Relaxed surfaces of InY3O6 (Ia-3)

Miller indices refer to the conventional cell with roughly a = 10.5 Å. A slab's termination, or an adsorbate's site, needn't be the most stable one. Unless it was free, the lattice is the bulk crystal's, which may come from another functional.

A (332) slab (20 In, 120 O and 60 Y atoms), relaxed in r2SCAN with the first 78 atoms held:
200
Lattice="14.8597 0 0 0 17.4245 0 0 0 27.1464" pbc="T T F"
Y 10.89 7.02 11.493
Y 9.033 4.069 11.592
O 1.988 8.002 11.753
Y 5.572 4.286 11.976
Y 13.002 4.286 11.976
O 12.81 16.792 11.989
O 5.703 17.282 12.021
Y 2.112 3.852 12.053
O 0.252 5.101 12.148
O 5.693 8.217 12.133
O 9.095 8.338 12.111
O 14.788 13.632 12.13
O 9.408 16.853 12.097
Y 7.684 0.901 12.152
O 11.397 14.072 12.27
In 3.715 0.792 12.383
In 11.145 0.792 12.383
O 3.644 5.488 12.398
O 3.786 13.521 12.367
O 10.893 4.937 12.496
Y 14.605 0.683 12.613
O 7.501 5.376 12.635
O 1.736 10.792 12.632
O 7.178 13.908 12.618
O 1.727 1.726 12.744
O 12.881 2.156 12.668
O 13.195 10.67 12.654
Y 5.318 15.157 12.713
O 9.48 2.217 12.776
Y 1.857 14.723 12.789
Y 9.287 14.723 12.789
O 5.441 11.007 13.012
Y 13.257 14.94 13.173
Y 11.399 11.989 13.273
O 14.537 7.614 13.411
O 3.392 16.25 13.375
In 0 11.88 13.503
In 7.43 11.88 13.503
O 11.468 7.511 13.63
O 0.323 16.147 13.594
Y 3.46 11.772 13.733
Y 1.603 8.821 13.833
O 9.418 12.754 13.993
O 5.38 4.119 14.23
Y 5.572 9.038 14.216
Y 13.002 9.038 14.216
O 1.978 4.18 14.337
O 13.133 4.61 14.261
Y 9.542 8.604 14.293
O 7.359 0.96 14.371
Y 0.255 5.653 14.393
O 7.682 9.853 14.388
O 13.123 12.969 14.373
O 1.665 13.09 14.352
O 3.967 1.399 14.51
O 11.216 0.848 14.607
In 3.715 5.544 14.623
In 11.145 5.544 14.623
O 11.073 10.24 14.638
O 3.463 9.689 14.736
O 14.608 1.235 14.858
Y 7.175 5.436 14.853
O 5.451 6.908 14.909
O 0.071 10.129 14.875
O 5.765 15.423 14.894
O 9.166 15.544 14.873
Y 1.857 2.05 15.029
Y 9.287 2.05 15.029
Y 12.748 2.485 14.953
O 9.156 6.479 14.984
O 2.05 6.969 15.016
O 12.871 15.759 15.252
Y 5.827 2.268 15.413
Y 3.969 16.741 15.513
O 10.822 3.578 15.616
O 7.107 12.366 15.651
In 0 16.633 15.743
In 7.43 16.633 15.743
O 14.833 4.098 7.704
O 3.808 3.994 7.992
O 7.23 4.295 8.027
O 11.311 4.607 7.971
O 1.776 1.107 8.193
O 13.15 1.173 8.236
Y 5.249 5.421 8.325
Y 9.268 5.043 8.396
Y 1.838 5.106 8.441
O 5.529 1.476 8.663
Y 13.362 5.335 8.732
In 0.072 2.26 8.788
Y 11.571 2.492 8.861
O 3.511 6.547 8.916
In 7.29 2.424 9.118
O 14.639 15.457 9.134
Y 3.447 2.183 9.164
O 0.349 6.417 9.267
O 11.429 15.352 9.313
Y 1.541 16.762 9.44
O 9.365 3.161 9.459
O 13.107 12.441 9.724
Y 13.041 16.884 9.656
O 7.758 0.284 9.839
O 1.923 12.11 9.759
Y 5.565 17.021 9.837
O 1.689 3.472 9.889
O 13.128 3.486 9.916
O 7.419 8.885 9.899
O 5.335 12.146 9.864
Y 0.196 13.506 9.932
Y 9.629 16.496 9.924
O 11.066 0.744 10.167
In 11.312 13.496 10.223
O 3.482 0.119 10.296
O 9.161 6.013 10.298
O 11.183 8.888 10.275
O 3.86 9.405 10.278
In 3.646 13.272 10.256
O 0.07 0.58 10.416
O 5.83 5.852 10.368
O 14.623 9.223 10.397
O 9.055 14.384 10.439
O 5.524 14.893 10.358
Y 12.795 10.35 10.498
Y 7.105 13.327 10.488
O 2.15 14.805 10.489
Y 9.253 9.896 10.619
Y 1.825 10.019 10.556
O 12.821 6.248 10.759
Y 5.779 10.163 10.836
Y 3.903 7.28 10.944
O 10.776 11.576 11.077
O 7.132 2.844 11.222
In 0 7.174 11.2
In 7.381 7.165 11.214
O 4.086 2.72 11.389
O 7.76 11.396 11.388
O 7.765 3.488 15.74
O 4.06 12.177 15.939
Y 10.918 16.54 15.918
Y 9.045 13.548 16.084
O 1.992 0.052 16.213
O 12.692 8.883 16.498
Y 7.743 10.415 16.533
Y 5.548 13.752 16.497
O 5.708 0.32 16.646
O 9.071 0.425 16.615
O 14.805 5.7 16.587
O 5.804 9.384 16.569
Y 13.012 13.714 16.574
O 11.372 6.148 16.721
O 9.368 8.873 16.673
Y 2.1 13.24 16.669
O 0.224 14.527 16.714
O 3.81 5.61 16.809
In 3.577 10.195 16.792
In 11.184 10.408 16.753
O 3.667 14.937 16.762
O 10.896 14.421 16.92
O 13.18 2.776 17.097
O 1.761 2.861 17.072
O 7.136 6.066 17.145
Y 5.248 7.24 17.085
Y 14.634 10.174 17.077
O 9.53 11.645 17.119
O 7.519 14.922 17.13
Y 9.298 6.697 17.183
O 1.731 11.118 17.172
O 12.888 11.604 17.19
Y 1.835 6.856 17.356
O 5.548 3.19 17.503
Y 13.322 6.906 17.569
O 3.46 8.359 17.728
In 7.558 3.834 17.875
Y 11.399 4.055 17.862
O 0.19 8.238 17.884
O 14.568 17.122 17.86
O 11.465 17.103 18.002
Y 3.352 3.847 18.114
In 0.013 4.022 18.192
O 9.324 4.791 18.32
Y 1.659 0.939 18.399
Y 13.087 1.232 18.566
Y 9.531 0.754 18.75
Y 5.573 1.145 18.699
O 5.473 13.796 18.729
O 13.101 5.11 18.784
O 1.743 5.158 18.767
O 2.048 13.793 18.804
Y 0.363 15.183 18.828
O 7.67 1.946 18.924
O 13.054 14.517 18.91
In 3.717 15.126 18.94
In 11.156 15.222 18.886
O 3.596 1.863 19.029
O 11.084 2.176 19.001
Y 7.104 15.127 19.214
O 0.046 2.183 19.288
O 2.154 16.452 19.363
O 5.53 16.488 19.437
O 9.289 15.901 19.527
